Relaxed structures from a DFT study of the etch step (*N)2SiF2 + HCl(g) → (*N)SiClF2 + *NH (HCl breaking the Si-N back bond; once the site has reacted with 1 HF) on amorphous Si3N4 with 4.3 NH2 and 4.3 NH per nm²

They can include metastable forms, forms that only their symmetry keeps from distorting, and reference structures, such as a clean host or a free molecule. Many lattices were held, and may come from another functional. Learned potentials proposed many of the starting structures, and made any amorphous part.

A slab (1 Cl, 2 F, 28 H, 45 N and 31 Si atoms), relaxed in r2SCAN+rVV10 with the first 39 atoms held:
107
Lattice="10.7284 0 0 0.5929 10.8538 0 0 0 25" pbc="T T F"
H 2.188 4.547 6
H 5.754 2.33 6.18
H 10.494 4.261 6.169
H 3.997 7.335 6.398
H 6.981 8.052 6.418
H 3.483 2.948 6.589
H 6.258 10.457 6.727
H 5.228 4.859 6.786
Si 1.007 4.577 6.898
H 1.956 8.568 7.009
H 10.335 1.802 7.179
N 3.734 6.919 7.282
Si 5.192 1.868 7.478
N 3.711 2.662 7.536
N 8.811 6.255 7.483
H 2.967 10.382 7.474
N 5.474 0.144 7.553
H 8.732 0.884 7.606
H 11.187 8.916 7.608
N 0.959 6.191 7.706
Si 7.428 7.49 7.714
N 8.138 0.096 7.828
Si 4.791 5.75 7.882
Si 2.231 7.385 7.867
N 10.335 8.554 8.019
N 1.193 3.546 8.275
Si 10.277 6.88 8.401
N 3.258 10.443 8.433
Si 10.619 2.415 8.501
N 6.178 6.616 8.522
Si 6.697 0.455 8.707
N 6.376 2.136 8.839
Si 2.889 3.427 8.774
Si 9.291 9.658 8.783
Si 8.696 4.95 8.914
N 7.897 8.588 8.904
N 9.094 3.269 8.985
N 3.942 4.813 9.137
N 2.371 7.853 9.543
N 0.538 1.136 9.549
Si 2.257 0.789 9.622
Si 3.499 9.258 9.629
Si 7.491 3.028 9.837
N 9.807 5.974 9.777
N 7.279 4.741 9.897
N 3.022 2.283 10.04
N 4.993 8.623 10
Si 6.651 8.919 10.049
Si 6.451 6.213 10.218
N 7.11 10.533 10.346
N 9.649 10.523 10.314
Si 3.971 5.112 10.816
N 3.444 10.56 10.8
Si 10.529 0.269 10.894
H 0.245 3.705 10.906
Si 1.987 7.097 11.13
N 7.071 7.594 11.101
N 5.048 6.297 11.251
N 7.752 2.408 11.436
N 2.386 5.384 11.411
Si 10.052 5.745 11.439
Si 8.434 10.332 11.516
Si 3.683 2.453 11.633
N 4.671 3.786 11.561
N 10.328 4.047 11.612
Si 4.715 7.958 11.625
N 0.97 9.694 11.612
N 0.397 7.059 11.73
N 3.051 8.035 12.147
N 4.756 1.262 12.231
N 10.515 1.398 12.231
Si 9.368 2.744 12.246
Si 4.381 10.711 12.265
H 5.173 3.981 12.428
Si 10.654 8.569 12.421
N 8.978 8.863 12.375
Si 6.454 1.756 12.539
N 8.784 6.039 12.544
Si 7.946 7.504 12.556
N 5.276 9.291 12.592
N 2.354 2.779 12.78
Si 2.142 9.402 12.85
N 7.395 0.377 12.91
Si 2.203 4.51 12.911
H 8.614 5.314 13.237
N 2.343 0.031 13.29
Si 1.258 1.46 13.254
H 5.8 9.138 13.45
H 7.889 10.664 13.742
N 6.24 2.93 13.758
F 0.978 4.952 13.82
N 9.034 3.282 13.857
F 3.412 4.979 13.861
N 0.876 8.801 13.873
H 6.999 3.546 14.013
N 7.028 7.632 14.023
H 6.329 6.916 14.198
H 9.914 3.516 14.313
H 8.582 2.593 14.448
H 5.564 2.802 14.497
H 1.006 8.083 14.574
H 3.316 2.595 14.689
N 0.66 1.785 14.827
H 7.593 7.732 14.858
H 10.564 1.244 15.057
H 1.328 1.701 15.583
Cl 3.735 2.378 15.909

A slab (1 Cl, 2 F, 28 H, 45 N and 31 Si atoms), relaxed in r2SCAN+rVV10 with the first 39 atoms held:
107
Lattice="10.7284 0 0 0.5929 10.8538 0 0 0 25" pbc="T T F"
H 2.188 4.547 6
H 5.754 2.33 6.18
H 10.494 4.261 6.169
H 3.997 7.335 6.398
H 6.981 8.052 6.418
H 3.483 2.948 6.589
H 6.258 10.457 6.727
H 5.228 4.859 6.786
Si 1.007 4.577 6.898
H 1.956 8.568 7.009
H 10.335 1.802 7.179
N 3.734 6.919 7.282
Si 5.192 1.868 7.478
N 3.711 2.662 7.536
N 8.811 6.255 7.483
H 2.967 10.382 7.474
N 5.474 0.144 7.553
H 8.732 0.884 7.606
H 11.187 8.916 7.608
N 0.959 6.191 7.706
Si 7.428 7.49 7.714
N 8.138 0.096 7.828
Si 4.791 5.75 7.882
Si 2.231 7.385 7.867
N 10.335 8.554 8.019
N 1.193 3.546 8.275
Si 10.277 6.88 8.401
N 3.258 10.443 8.433
Si 10.619 2.415 8.501
N 6.178 6.616 8.522
Si 6.697 0.455 8.707
N 6.376 2.136 8.839
Si 2.889 3.427 8.774
Si 9.291 9.658 8.783
Si 8.696 4.95 8.914
N 7.897 8.588 8.904
N 9.094 3.269 8.985
N 3.942 4.813 9.137
N 2.371 7.853 9.543
N 0.541 1.129 9.536
Si 2.26 0.795 9.617
Si 3.504 9.268 9.639
Si 7.5 3.021 9.842
N 9.811 5.98 9.78
N 7.283 4.734 9.899
N 3.008 2.293 10.041
N 4.997 8.62 9.989
Si 6.653 8.918 10.044
Si 6.456 6.201 10.212
N 7.123 10.527 10.34
N 9.664 10.511 10.303
Si 3.981 5.087 10.849
N 3.457 10.58 10.801
Si 10.551 0.243 10.874
H 0.408 3.676 11.112
Si 2.002 7.151 11.115
N 7.062 7.586 11.094
N 5.065 6.277 11.253
N 7.771 2.391 11.44
Si 10.067 5.713 11.434
N 4.716 3.743 11.53
Si 8.451 10.307 11.496
Si 3.722 2.408 11.611
N 10.318 4.021 11.605
N 2.469 5.477 11.58
Si 4.75 7.948 11.612
N 0.999 9.651 11.559
N 0.423 7.03 11.761
N 3.083 8.073 12.11
N 4.813 1.218 12.195
N 10.552 1.355 12.224
Si 9.397 2.709 12.249
N 8.981 8.828 12.33
Si 4.405 10.684 12.27
H 5.222 3.956 12.385
Si 10.653 8.57 12.398
Si 6.492 1.699 12.536
N 8.789 6.013 12.53
Si 7.952 7.478 12.537
N 5.323 9.27 12.576
N 2.436 2.562 12.783
Si 2.147 9.373 12.847
N 7.454 0.339 12.898
H 8.609 5.284 13.216
Si 1.28 1.336 13.256
Si 2.255 5.3 13.291
N 2.981 10.778 13.334
H 5.858 9.126 13.428
H 2.936 2.718 13.663
H 7.971 10.633 13.736
N 6.276 2.751 13.856
N 9.048 3.197 13.873
F 1 4.542 13.877
N 0.812 8.907 13.852
N 7.052 7.609 14.017
H 6.941 3.456 14.133
F 2.063 6.65 14.108
H 6.328 6.917 14.182
H 9.921 3.428 14.343
H 8.576 2.501 14.44
H 5.422 2.756 14.385
Cl 3.913 4.756 14.429
H 0.887 8.275 14.634
H 7.634 7.658 14.846
N 0.736 1.652 14.856
H 10.592 1.188 15.075
H 1.406 1.404 15.575

A slab (1 Cl, 2 F, 28 H, 45 N and 31 Si atoms), relaxed in r2SCAN+rVV10 with the first 39 atoms held:
107
Lattice="10.7284 0 0 0.5929 10.8538 0 0 0 25" pbc="T T F"
H 2.188 4.547 6
H 5.754 2.33 6.18
H 10.494 4.261 6.169
H 3.997 7.335 6.398
H 6.981 8.052 6.418
H 3.483 2.948 6.589
H 6.258 10.457 6.727
H 5.228 4.859 6.786
Si 1.007 4.577 6.898
H 1.956 8.568 7.009
H 10.335 1.802 7.179
N 3.734 6.919 7.282
Si 5.192 1.868 7.478
N 3.711 2.662 7.536
N 8.811 6.255 7.483
H 2.967 10.382 7.474
N 5.474 0.144 7.553
H 8.732 0.884 7.606
H 11.187 8.916 7.608
N 0.959 6.191 7.706
Si 7.428 7.49 7.714
N 8.138 0.096 7.828
Si 4.791 5.75 7.882
Si 2.231 7.385 7.867
N 10.335 8.554 8.019
N 1.193 3.546 8.275
Si 10.277 6.88 8.401
N 3.258 10.443 8.433
Si 10.619 2.415 8.501
N 6.178 6.616 8.522
Si 6.697 0.455 8.707
N 6.376 2.136 8.839
Si 2.889 3.427 8.774
Si 9.291 9.658 8.783
Si 8.696 4.95 8.914
N 7.897 8.588 8.904
N 9.094 3.269 8.985
N 3.942 4.813 9.137
N 2.371 7.853 9.543
Si 2.258 0.787 9.621
N 0.541 1.145 9.559
Si 3.496 9.258 9.623
Si 7.486 3.028 9.845
N 9.806 5.975 9.78
N 7.281 4.744 9.901
N 3.042 2.27 10.018
N 4.991 8.625 9.99
Si 6.649 8.926 10.043
Si 6.449 6.214 10.22
N 7.109 10.535 10.342
N 9.649 10.536 10.309
Si 3.972 5.108 10.812
N 3.435 10.55 10.801
Si 10.528 0.275 10.899
H 0.23 3.691 10.934
Si 1.989 7.091 11.133
N 7.039 7.609 11.118
N 5.045 6.292 11.252
N 2.392 5.384 11.409
Si 10.045 5.744 11.444
N 7.732 2.411 11.45
N 4.687 3.778 11.542
Si 8.434 10.339 11.51
Si 3.684 2.451 11.615
N 10.304 4.043 11.627
Si 4.741 7.96 11.614
N 0.975 9.686 11.589
N 0.4 7.053 11.735
N 4.748 1.256 12.215
N 3.059 8.022 12.176
N 10.502 1.389 12.252
Si 9.348 2.737 12.266
N 8.985 8.864 12.347
Si 4.371 10.712 12.266
H 5.166 4.001 12.412
Si 10.656 8.57 12.407
N 8.774 6.05 12.545
Si 6.435 1.743 12.551
Si 7.944 7.52 12.561
N 5.266 9.295 12.595
N 2.329 2.781 12.694
Si 2.131 9.425 12.845
N 7.385 0.369 12.907
Si 2.205 4.485 12.898
Si 1.273 1.491 13.242
H 8.584 5.319 13.227
N 2.334 0.044 13.287
H 5.837 9.165 13.427
H 7.897 10.66 13.743
N 6.18 2.827 13.845
F 3.437 4.913 13.839
F 0.998 4.954 13.814
N 8.987 3.262 13.873
N 0.863 8.825 13.86
N 7.066 7.703 14.037
H 6.849 3.518 14.146
H 3.476 7.48 14.072
H 5.303 2.85 14.342
H 9.863 3.474 14.349
H 6.299 7.079 14.265
H 8.513 2.571 14.444
H 0.988 8.15 14.602
N 0.749 1.901 14.823
H 7.647 7.808 14.86
H 10.76 1.291 15.197
Cl 3.75 7.604 15.353
H 1.495 1.972 15.505

A slab (1 Cl, 2 F, 28 H, 45 N and 31 Si atoms), relaxed in r2SCAN+rVV10 with the first 39 atoms held:
107
Lattice="10.7284 0 0 0.5929 10.8538 0 0 0 25" pbc="T T F"
H 2.188 4.547 6
H 5.754 2.33 6.18
H 10.494 4.261 6.169
H 3.997 7.335 6.398
H 6.981 8.052 6.418
H 3.483 2.948 6.589
H 6.258 10.457 6.727
H 5.228 4.859 6.786
Si 1.007 4.577 6.898
H 1.956 8.568 7.009
H 10.335 1.802 7.179
N 3.734 6.919 7.282
Si 5.192 1.868 7.478
N 3.711 2.662 7.536
N 8.811 6.255 7.483
H 2.967 10.382 7.474
N 5.474 0.144 7.553
H 8.732 0.884 7.606
H 11.187 8.916 7.608
N 0.959 6.191 7.706
Si 7.428 7.49 7.714
N 8.138 0.096 7.828
Si 4.791 5.75 7.882
Si 2.231 7.385 7.867
N 10.335 8.554 8.019
N 1.193 3.546 8.275
Si 10.277 6.88 8.401
N 3.258 10.443 8.433
Si 10.619 2.415 8.501
N 6.178 6.616 8.522
Si 6.697 0.455 8.707
N 6.376 2.136 8.839
Si 2.889 3.427 8.774
Si 9.291 9.658 8.783
Si 8.696 4.95 8.914
N 7.897 8.588 8.904
N 9.094 3.269 8.985
N 3.942 4.813 9.137
N 2.371 7.853 9.543
Si 2.252 0.793 9.615
N 0.535 1.143 9.558
Si 3.49 9.261 9.638
Si 7.488 3.029 9.842
N 9.809 5.971 9.779
N 7.278 4.743 9.898
N 3.036 2.275 10.022
N 4.993 8.656 10.049
Si 6.657 8.915 10.048
Si 6.449 6.215 10.221
N 7.111 10.529 10.348
N 9.651 10.527 10.313
Si 3.969 5.112 10.811
N 3.414 10.563 10.803
Si 10.53 0.267 10.906
H 0.226 3.696 10.923
Si 1.982 7.096 11.137
N 7.063 7.597 11.1
N 5.04 6.297 11.242
N 7.736 2.414 11.448
N 2.387 5.383 11.41
Si 10.038 5.745 11.446
Si 8.436 10.327 11.513
Si 3.687 2.449 11.614
N 4.68 3.783 11.552
N 10.311 4.043 11.629
N 0.963 9.684 11.617
N 0.392 7.054 11.741
Si 4.723 7.95 11.65
N 4.751 1.243 12.196
N 3.048 8.026 12.164
N 10.514 1.39 12.253
Si 9.354 2.734 12.263
Si 4.365 10.704 12.254
H 5.173 4.01 12.411
Si 10.637 8.565 12.428
N 8.96 8.855 12.361
Si 6.44 1.736 12.543
N 8.769 6.033 12.549
Si 7.92 7.496 12.572
N 2.343 2.777 12.715
N 5.268 9.277 12.675
N 7.408 0.379 12.907
Si 2.191 4.484 12.89
Si 2.127 9.396 12.864
Si 1.281 1.478 13.248
H 8.567 5.272 13.194
N 2.343 0.021 13.302
H 5.125 9.069 13.662
H 7.899 10.663 13.735
N 6.172 2.806 13.848
F 0.991 4.943 13.822
N 8.984 3.258 13.87
F 3.413 4.956 13.859
N 0.853 8.808 13.88
N 7.002 7.415 14.021
H 6.829 3.511 14.143
H 5.283 2.839 14.322
H 8.507 2.562 14.434
H 9.858 3.469 14.352
H 6.708 8.244 14.511
H 0.977 8.116 14.607
H 7.305 6.721 14.691
N 0.75 1.881 14.831
H 3.694 6.636 14.771
H 10.753 1.272 15.193
H 1.491 1.94 15.519
Cl 3.768 7.606 15.624

A slab (1 Cl, 2 F, 28 H, 45 N and 31 Si atoms), relaxed in r2SCAN+rVV10 with the first 39 atoms held:
107
Lattice="10.7284 0 0 0.5929 10.8538 0 0 0 25" pbc="T T F"
H 2.188 4.547 6
H 5.754 2.33 6.18
H 10.494 4.261 6.169
H 3.997 7.335 6.398
H 6.981 8.052 6.418
H 3.483 2.948 6.589
H 6.258 10.457 6.727
H 5.228 4.859 6.786
Si 1.007 4.577 6.898
H 1.956 8.568 7.009
H 10.335 1.802 7.179
N 3.734 6.919 7.282
Si 5.192 1.868 7.478
N 3.711 2.662 7.536
N 8.811 6.255 7.483
H 2.967 10.382 7.474
N 5.474 0.144 7.553
H 8.732 0.884 7.606
H 11.187 8.916 7.608
N 0.959 6.191 7.706
Si 7.428 7.49 7.714
N 8.138 0.096 7.828
Si 4.791 5.75 7.882
Si 2.231 7.385 7.867
N 10.335 8.554 8.019
N 1.193 3.546 8.275
Si 10.277 6.88 8.401
N 3.258 10.443 8.433
Si 10.619 2.415 8.501
N 6.178 6.616 8.522
Si 6.697 0.455 8.707
N 6.376 2.136 8.839
Si 2.889 3.427 8.774
Si 9.291 9.658 8.783
Si 8.696 4.95 8.914
N 7.897 8.588 8.904
N 9.094 3.269 8.985
N 3.942 4.813 9.137
N 2.371 7.853 9.543
Si 2.257 0.79 9.62
N 0.538 1.143 9.56
Si 3.497 9.259 9.629
Si 7.489 3.028 9.842
N 9.809 5.972 9.779
N 7.28 4.742 9.901
N 3.037 2.275 10.023
N 4.992 8.625 10.002
Si 6.65 8.919 10.048
Si 6.452 6.214 10.219
N 7.111 10.532 10.345
N 9.65 10.525 10.316
Si 3.975 5.113 10.815
N 3.435 10.557 10.802
Si 10.529 0.272 10.904
H 0.225 3.692 10.911
Si 1.985 7.101 11.129
N 7.072 7.595 11.101
N 5.05 6.299 11.256
N 7.739 2.413 11.449
N 2.39 5.39 11.407
Si 10.048 5.743 11.442
Si 8.434 10.33 11.516
Si 3.684 2.453 11.619
N 4.677 3.786 11.559
N 10.319 4.043 11.624
Si 4.712 7.96 11.626
N 0.968 9.691 11.613
N 0.397 7.056 11.736
N 4.751 1.257 12.216
N 3.049 8.035 12.151
N 10.511 1.389 12.253
Si 9.36 2.735 12.262
Si 4.375 10.711 12.264
H 5.167 3.983 12.431
Si 10.654 8.568 12.424
N 8.978 8.862 12.38
Si 6.442 1.745 12.545
N 8.786 6.04 12.552
Si 7.945 7.505 12.556
N 5.272 9.291 12.594
N 2.332 2.784 12.707
N 7.389 0.371 12.91
Si 2.176 4.488 12.878
Si 2.14 9.405 12.851
H 8.589 5.305 13.227
N 2.341 0.032 13.294
Si 1.28 1.482 13.252
H 5.8 9.141 13.449
H 7.895 10.66 13.743
N 6.183 2.866 13.811
F 0.98 4.946 13.816
N 9.008 3.253 13.876
F 3.393 4.956 13.864
N 0.876 8.802 13.877
N 7.021 7.627 14.022
H 6.921 3.46 14.159
H 6.323 6.906 14.176
H 9.889 3.471 14.341
H 8.571 2.532 14.441
H 5.44 2.709 14.477
H 1.007 8.079 14.572
N 0.756 1.891 14.832
H 7.591 7.693 14.858
H 10.779 1.272 15.213
H 3.574 4.033 15.387
H 1.505 1.99 15.51
Cl 3.766 3.241 16.397

A slab (1 Cl, 2 F, 28 H, 45 N and 31 Si atoms), relaxed in r2SCAN+rVV10 with the first 39 atoms held:
107
Lattice="10.7284 0 0 0.5929 10.8538 0 0 0 25" pbc="T T F"
H 2.188 4.547 6
H 5.754 2.33 6.18
H 10.494 4.261 6.169
H 3.997 7.335 6.398
H 6.981 8.052 6.418
H 3.483 2.948 6.589
H 6.258 10.457 6.727
H 5.228 4.859 6.786
Si 1.007 4.577 6.898
H 1.956 8.568 7.009
H 10.335 1.802 7.179
N 3.734 6.919 7.282
Si 5.192 1.868 7.478
N 3.711 2.662 7.536
N 8.811 6.255 7.483
H 2.967 10.382 7.474
N 5.474 0.144 7.553
H 8.732 0.884 7.606
H 11.187 8.916 7.608
N 0.959 6.191 7.706
Si 7.428 7.49 7.714
N 8.138 0.096 7.828
Si 4.791 5.75 7.882
Si 2.231 7.385 7.867
N 10.335 8.554 8.019
N 1.193 3.546 8.275
Si 10.277 6.88 8.401
N 3.258 10.443 8.433
Si 10.619 2.415 8.501
N 6.178 6.616 8.522
Si 6.697 0.455 8.707
N 6.376 2.136 8.839
Si 2.889 3.427 8.774
Si 9.291 9.658 8.783
Si 8.696 4.95 8.914
N 7.897 8.588 8.904
N 9.094 3.269 8.985
N 3.942 4.813 9.137
N 2.371 7.853 9.543
Si 2.252 0.793 9.625
N 0.526 1.121 9.558
Si 3.484 9.26 9.63
Si 7.493 3.025 9.845
N 9.814 5.96 9.781
N 7.28 4.736 9.902
N 4.978 8.625 10.003
Si 6.64 8.912 10.041
N 2.998 2.292 10.061
Si 6.439 6.2 10.216
N 7.105 10.525 10.344
N 9.644 10.493 10.321
Si 3.94 5.103 10.817
N 3.407 10.557 10.815
Si 10.528 0.223 10.889
Si 1.952 7.11 11.078
N 7.057 7.586 11.092
H 0.389 3.676 11.168
N 2.314 5.423 11.158
N 5.042 6.276 11.255
Si 10.056 5.715 11.447
N 7.74 2.406 11.458
Si 8.421 10.309 11.518
N 4.642 3.792 11.596
Si 4.702 7.931 11.616
N 0.956 9.652 11.639
Si 3.652 2.463 11.667
N 10.325 4.025 11.702
N 0.384 7.036 11.754
H 2.005 5.089 12.069
N 3.038 7.985 12.139
N 4.736 1.238 12.214
N 10.503 1.337 12.255
Si 9.356 2.708 12.278
Si 4.369 10.681 12.268
Si 10.628 8.534 12.444
N 8.958 8.842 12.39
H 5.051 4.058 12.485
N 8.774 6.025 12.542
Si 7.922 7.486 12.547
Si 6.425 1.728 12.553
N 5.263 9.261 12.589
N 2.363 2.607 12.846
N 7.388 0.359 12.904
Si 2.13 9.299 12.868
Si 1.271 1.303 13.184
H 8.496 5.272 13.16
N 2.921 10.759 13.341
H 5.783 9.109 13.449
H 7.909 10.663 13.748
N 6.192 2.77 13.883
N 9.007 3.172 13.9
N 0.855 8.735 13.9
N 6.995 7.586 14.013
H 6.83 3.509 14.129
F 3.542 4.533 14.076
H 6.272 6.888 14.153
H 5.331 2.782 14.408
Si 2.424 3.382 14.395
H 9.687 3.77 14.355
H 8.503 2.576 14.54
H 0.981 7.977 14.56
N 1.012 1.925 14.829
H 7.559 7.63 14.854
H 10.799 2.235 15.046
Cl 1.029 4.837 15.016
H 1.348 1.306 15.561
F 3.293 2.711 15.578

A slab (1 Cl, 2 F, 28 H, 45 N and 31 Si atoms), relaxed in r2SCAN+rVV10 with the first 39 atoms held:
107
Lattice="10.7284 0 0 0.5929 10.8538 0 0 0 25" pbc="T T F"
H 2.188 4.547 6
H 5.754 2.33 6.18
H 10.494 4.261 6.169
H 3.997 7.335 6.398
H 6.981 8.052 6.418
H 3.483 2.948 6.589
H 6.258 10.457 6.727
H 5.228 4.859 6.786
Si 1.007 4.577 6.898
H 1.956 8.568 7.009
H 10.335 1.802 7.179
N 3.734 6.919 7.282
Si 5.192 1.868 7.478
N 3.711 2.662 7.536
N 8.811 6.255 7.483
H 2.967 10.382 7.474
N 5.474 0.144 7.553
H 8.732 0.884 7.606
H 11.187 8.916 7.608
N 0.959 6.191 7.706
Si 7.428 7.49 7.714
N 8.138 0.096 7.828
Si 4.791 5.75 7.882
Si 2.231 7.385 7.867
N 10.335 8.554 8.019
N 1.193 3.546 8.275
Si 10.277 6.88 8.401
N 3.258 10.443 8.433
Si 10.619 2.415 8.501
N 6.178 6.616 8.522
Si 6.697 0.455 8.707
N 6.376 2.136 8.839
Si 2.889 3.427 8.774
Si 9.291 9.658 8.783
Si 8.696 4.95 8.914
N 7.897 8.588 8.904
N 9.094 3.269 8.985
N 3.942 4.813 9.137
N 2.371 7.853 9.543
N 0.52 1.112 9.545
Si 2.244 0.791 9.627
Si 3.488 9.259 9.627
Si 7.496 3.023 9.84
N 9.808 5.966 9.782
N 7.277 4.733 9.898
N 4.98 8.62 10
Si 6.643 8.909 10.044
N 2.969 2.3 10.084
Si 6.437 6.196 10.214
N 7.103 10.525 10.345
N 9.644 10.491 10.325
Si 3.919 5.109 10.815
N 3.413 10.554 10.809
Si 10.528 0.232 10.894
H 0.368 3.688 11.119
N 2.287 5.434 11.114
Si 1.941 7.121 11.072
N 7.061 7.578 11.091
N 5.038 6.27 11.25
Si 10.048 5.724 11.446
N 7.741 2.407 11.451
Si 8.42 10.314 11.521
N 4.557 3.804 11.645
Si 4.7 7.926 11.611
N 0.956 9.659 11.649
Si 3.61 2.451 11.701
N 10.332 4.037 11.691
N 11.105 7.044 11.757
H 1.93 5.072 11.993
N 3.037 7.979 12.137
N 4.725 1.243 12.224
N 10.512 1.355 12.234
Si 9.369 2.713 12.266
Si 4.371 10.673 12.263
N 8.952 8.848 12.401
Si 6.422 1.736 12.536
H 5.077 4.032 12.486
N 8.767 6.021 12.543
Si 10.626 8.542 12.451
Si 7.921 7.484 12.551
N 5.278 9.255 12.574
N 7.378 0.366 12.909
N 2.326 2.595 12.942
Si 2.138 9.298 12.871
H 8.551 5.286 13.209
Si 1.218 1.254 13.294
N 2.947 10.748 13.334
H 5.758 9.091 13.456
H 7.859 10.647 13.735
N 6.184 2.859 13.805
N 9.016 3.187 13.896
N 0.861 8.732 13.903
F 3.386 4.887 13.961
N 6.993 7.581 14.019
H 6.926 3.467 14.117
H 6.301 6.852 14.164
Si 2.461 3.629 14.272
H 9.839 3.546 14.371
H 8.552 2.507 14.485
H 5.466 2.705 14.498
H 0.983 7.977 14.566
F 1.104 4.335 14.698
N 0.669 1.466 14.9
H 7.563 7.642 14.855
H 10.403 1.44 15.061
H 1.156 0.925 15.6
Cl 3.348 2.858 15.951

A slab (1 Cl, 2 F, 28 H, 45 N and 31 Si atoms), relaxed in r2SCAN+rVV10 with the first 39 atoms held:
107
Lattice="10.7284 0 0 0.5929 10.8538 0 0 0 25" pbc="T T F"
H 2.188 4.547 6
H 5.754 2.33 6.18
H 10.494 4.261 6.169
H 3.997 7.335 6.398
H 6.981 8.052 6.418
H 3.483 2.948 6.589
H 6.258 10.457 6.727
H 5.228 4.859 6.786
Si 1.007 4.577 6.898
H 1.956 8.568 7.009
H 10.335 1.802 7.179
N 3.734 6.919 7.282
Si 5.192 1.868 7.478
N 3.711 2.662 7.536
N 8.811 6.255 7.483
H 2.967 10.382 7.474
N 5.474 0.144 7.553
H 8.732 0.884 7.606
H 11.187 8.916 7.608
N 0.959 6.191 7.706
Si 7.428 7.49 7.714
N 8.138 0.096 7.828
Si 4.791 5.75 7.882
Si 2.231 7.385 7.867
N 10.335 8.554 8.019
N 1.193 3.546 8.275
Si 10.277 6.88 8.401
N 3.258 10.443 8.433
Si 10.619 2.415 8.501
N 6.178 6.616 8.522
Si 6.697 0.455 8.707
N 6.376 2.136 8.839
Si 2.889 3.427 8.774
Si 9.291 9.658 8.783
Si 8.696 4.95 8.914
N 7.897 8.588 8.904
N 9.094 3.269 8.985
N 3.942 4.813 9.137
N 2.371 7.853 9.543
N 0.521 1.111 9.544
Si 2.245 0.792 9.627
Si 3.488 9.259 9.626
Si 7.495 3.024 9.842
N 9.808 5.965 9.782
N 7.277 4.733 9.899
N 4.981 8.621 9.996
Si 6.643 8.91 10.043
N 2.965 2.305 10.091
Si 6.439 6.197 10.214
N 7.103 10.526 10.346
N 9.644 10.492 10.325
Si 3.921 5.109 10.813
N 3.414 10.554 10.807
Si 10.529 0.233 10.893
H 0.371 3.686 11.134
N 2.288 5.432 11.115
Si 1.942 7.12 11.072
N 7.061 7.58 11.091
N 5.039 6.271 11.247
Si 10.048 5.724 11.447
N 7.737 2.41 11.456
Si 8.421 10.312 11.52
N 4.563 3.805 11.643
Si 4.702 7.928 11.607
N 0.956 9.661 11.648
Si 3.605 2.459 11.712
N 10.33 4.038 11.698
N 11.106 7.043 11.758
H 1.936 5.064 11.994
N 3.039 7.984 12.131
N 4.722 1.246 12.224
N 10.515 1.359 12.232
Si 9.367 2.713 12.27
Si 4.373 10.674 12.258
N 8.954 8.847 12.401
Si 6.42 1.731 12.54
H 5.091 4.034 12.478
N 8.766 6.021 12.543
Si 10.628 8.542 12.453
Si 7.921 7.485 12.551
N 5.279 9.257 12.572
N 7.378 0.363 12.908
Si 2.14 9.3 12.867
N 2.33 2.613 12.959
H 8.544 5.285 13.204
Si 1.221 1.254 13.291
N 2.95 10.751 13.328
H 5.76 9.091 13.452
H 7.871 10.65 13.738
N 6.174 2.832 13.827
N 9.011 3.178 13.9
N 0.868 8.73 13.901
N 6.993 7.579 14.019
H 6.898 3.454 14.153
H 6.311 6.842 14.17
Cl 3.581 5.251 14.285
Si 2.432 3.546 14.372
H 9.82 3.564 14.376
H 8.549 2.498 14.492
H 5.428 2.688 14.492
H 0.994 7.976 14.565
F 1.051 4.196 14.821
N 0.705 1.434 14.909
H 7.562 7.655 14.855
H 10.454 1.54 15.112
H 1.16 0.837 15.584
F 3.103 2.789 15.598

A slab (1 Cl, 2 F, 28 H, 45 N and 31 Si atoms), relaxed in r2SCAN+rVV10 with the first 39 atoms held:
107
Lattice="10.7284 0 0 0.5929 10.8538 0 0 0 25" pbc="T T F"
H 2.188 4.547 6
H 5.754 2.33 6.18
H 10.494 4.26 6.169
H 3.997 7.335 6.398
H 6.981 8.052 6.418
H 3.483 2.948 6.589
H 6.258 10.457 6.727
H 5.228 4.858 6.786
Si 1.007 4.578 6.898
H 1.956 8.568 7.009
H 10.335 1.802 7.178
N 3.734 6.919 7.282
Si 5.192 1.868 7.478
N 3.711 2.662 7.536
N 8.811 6.255 7.483
H 2.967 10.382 7.474
N 5.474 0.144 7.553
H 8.732 0.884 7.606
H 11.187 8.916 7.608
N 0.959 6.191 7.706
Si 7.428 7.49 7.714
N 8.138 0.096 7.828
Si 4.791 5.75 7.882
Si 2.231 7.385 7.867
N 10.335 8.554 8.019
N 1.193 3.546 8.276
Si 10.277 6.88 8.401
N 3.258 10.443 8.433
Si 10.619 2.415 8.501
N 6.178 6.616 8.522
Si 6.696 0.455 8.708
N 6.376 2.136 8.84
Si 2.89 3.427 8.774
Si 9.291 9.658 8.783
Si 8.696 4.95 8.914
N 7.897 8.588 8.904
N 9.094 3.269 8.985
N 3.942 4.813 9.137
N 2.371 7.853 9.543
N 0.522 1.115 9.547
Si 2.244 0.79 9.626
Si 3.489 9.258 9.626
Si 7.494 3.024 9.841
N 9.809 5.964 9.782
N 7.278 4.734 9.899
N 4.981 8.619 10.001
Si 6.643 8.909 10.045
N 2.971 2.299 10.081
Si 6.44 6.198 10.215
N 7.105 10.524 10.345
N 9.647 10.496 10.324
Si 3.931 5.106 10.815
N 3.414 10.553 10.806
Si 10.532 0.235 10.897
H 0.364 3.682 11.127
N 2.303 5.432 11.138
Si 1.947 7.12 11.078
N 7.064 7.579 11.091
N 5.041 6.272 11.253
Si 10.049 5.723 11.447
N 7.739 2.405 11.452
Si 8.424 10.31 11.518
N 4.599 3.792 11.611
Si 4.7 7.928 11.613
N 0.958 9.66 11.642
Si 3.629 2.454 11.688
N 10.325 4.035 11.693
N 11.109 7.042 11.757
H 1.93 5.059 12.005
N 3.038 7.986 12.141
N 4.731 1.239 12.214
N 10.523 1.361 12.24
Si 9.364 2.711 12.268
Si 4.372 10.675 12.259
Si 10.631 8.542 12.449
N 8.957 8.844 12.396
Si 6.425 1.726 12.536
H 5.102 4.027 12.459
N 8.768 6.02 12.545
Si 7.923 7.484 12.551
N 5.278 9.259 12.575
N 7.384 0.359 12.907
N 2.359 2.623 12.941
Si 2.138 9.312 12.869
H 8.543 5.28 13.202
Si 1.237 1.291 13.292
N 2.946 10.767 13.327
H 5.759 9.097 13.456
H 7.87 10.643 13.735
N 6.175 2.82 13.827
N 8.986 3.165 13.895
N 0.863 8.744 13.901
N 6.997 7.585 14.019
F 3.723 4.708 14.053
H 6.893 3.449 14.152
H 6.305 6.858 14.171
Si 2.582 3.622 14.291
H 9.805 3.502 14.391
H 8.518 2.467 14.46
H 5.426 2.676 14.486
H 0.989 7.997 14.571
N 0.702 1.558 14.899
Cl 1.048 4.847 14.863
H 7.566 7.657 14.855
H 10.446 1.437 15.081
H 1.249 1.105 15.619
F 3.133 2.853 15.57
